Relaxed crystal structures

TmMg (Pm-3m), relaxed in PBE:
{"group": "Pm-3m", "cell": {"a": 3.752}, "sites": [["Tm", "1a", 0, 0, 0], ["Mg", "1b", 0.5, 0.5, 0.5]]}

TmMg2 (P63/mmc), relaxed in PBE:
{"group": "P6_3/mmc", "cell": {"a": 6.001, "c": 9.746}, "sites": [["Tm", "4f", "1/3", "2/3", 0.0631], ["Mg", "2a", 0, 0, 0], ["Mg", "6h", 0.829, 0.658, 0.25]]}

TmMgAg (P-62m), relaxed in PBE:
{"group": "P-62m", "cell": {"a": 7.65, "c": 4.085}, "sites": [["Tm", "3f", 0.5874, 0, 0], ["Mg", "3g", 0.2481, 0, 0.5], ["Ag", "2d", "1/3", "2/3", 0.5], ["Ag", "1a", 0, 0, 0]]}

La2TmMg (Fm-3m), relaxed in PBE:
{"group": "Fm-3m", "cell": {"a": 8.026}, "sites": [["Tm", "4a", 0, 0, 0], ["Mg", "4b", 0.5, 0.5, 0.5], ["La", "8c", 0.25, 0.25, 0.25]]}

TmMg3 (Pm-3m), relaxed in PBE:
{"group": "Pm-3m", "cell": {"a": 4.633}, "sites": [["Tm", "1a", 0, 0, 0], ["Mg", "3c", 0, 0.5, 0.5]]}

Tm2YbMg (Fm-3m), relaxed in PBE:
{"group": "Fm-3m", "cell": {"a": 7.7}, "sites": [["Yb", "4a", 0, 0, 0], ["Mg", "4b", 0.5, 0.5, 0.5], ["Tm", "8c", 0.25, 0.25, 0.25]]}

Tm3Mg (Fm-3m), relaxed in PBE:
{"group": "Fm-3m", "cell": {"a": 7.678}, "sites": [["Tm", "4a", 0, 0, 0], ["Mg", "4b", 0.5, 0.5, 0.5], ["Tm", "8c", 0.25, 0.25, 0.25]]}

La2TmMg (P4/mmm), relaxed in PBE:
{"group": "P4/mmm", "cell": {"a": 5.152, "c": 4.851}, "sites": [["Mg", "1a", 0, 0, 0], ["Tm", "1c", 0.5, 0.5, 0], ["La", "2e", 0, 0.5, 0.5]]}

La2TmMg (P4/mmm), relaxed in PBE:
{"group": "P4/mmm", "cell": {"a": 5.804, "c": 3.856}, "sites": [["Mg", "1a", 0, 0, 0], ["Tm", "1c", 0.5, 0.5, 0], ["La", "2e", 0, 0.5, 0.5]]}

TmMg3 (P63/mmc), relaxed in PBE:
{"group": "P6_3/mmc", "cell": {"a": 6.572, "c": 10.611}, "sites": [["Tm", "2a", 0, 0, 0], ["Tm", "2c", "1/3", "2/3", 0.25], ["Mg", "6g", 0.5, 0, 0], ["Mg", "6h", 0.8313, 0.6626, 0.25]]}

TmMg3 (R-3m), relaxed in PBE:
{"group": "R-3m", "cell": {"a": 6.56, "c": 39.908}, "sites": [["Tm", "3a", 0, 0, 0], ["Tm", "6c", 0, 0, 0.1307], ["Tm", "6c", 0, 0, 0.4013], ["Mg", "9e", 0.5, 0, 0], ["Mg", "18h", 0.5021, 0.4979, 0.1337], ["Mg", "18h", 0.4974, 0.5026, 0.3993]]}

TmMg3 (R-3m), relaxed in PBE:
{"group": "R-3m", "cell": {"a": 6.568, "c": 23.811}, "sites": [["Tm", "3a", 0, 0, 0], ["Tm", "6c", 0, 0, 0.2192], ["Mg", "9e", 0.5, 0, 0], ["Mg", "18h", 0.4977, 0.5023, 0.2224]]}

TmMg3 (C2/m), relaxed in PBE:
{"group": "C2/m", "cell": {"a": 10.864, "b": 6.945, "c": 8.389, "beta": 110.49}, "sites": [["Tm", "2a", 0, 0, 0], ["Tm", "4i", 0.1916, 0, 0.6575], ["Mg", "2b", 0, 0.5, 0], ["Mg", "4e", 0.25, 0.25, 0], ["Mg", "4i", 0.7107, 0, 0.67], ["Mg", "8j", 0.4527, 0.2334, 0.6673]]}

TmMg3 (P63/mmc), relaxed in PBE:
{"group": "P6_3/mmc", "cell": {"a": 6.634, "c": 5.166}, "sites": [["Tm", "2c", "1/3", "2/3", 0.25], ["Mg", "6h", 0.8363, 0.6726, 0.25]]}

TmMgIn (P-62m), relaxed in PBE:
{"group": "P-62m", "cell": {"a": 7.457, "c": 4.656}, "sites": [["Tm", "3f", 0.5634, 0, 0], ["Mg", "3g", 0.2416, 0, 0.5], ["In", "2d", "1/3", "2/3", 0.5], ["In", "1a", 0, 0, 0]]}

TmMg3 (R-3m), relaxed in PBE:
{"group": "R-3m", "cell": {"a": 6.571, "c": 31.793}, "sites": [["Tm", "6c", 0, 0, 0.1247], ["Tm", "6c", 0, 0, 0.2888], ["Mg", "18h", 0.4976, 0.5024, 0.1258], ["Mg", "18h", 0.4982, 0.5018, 0.2918]]}
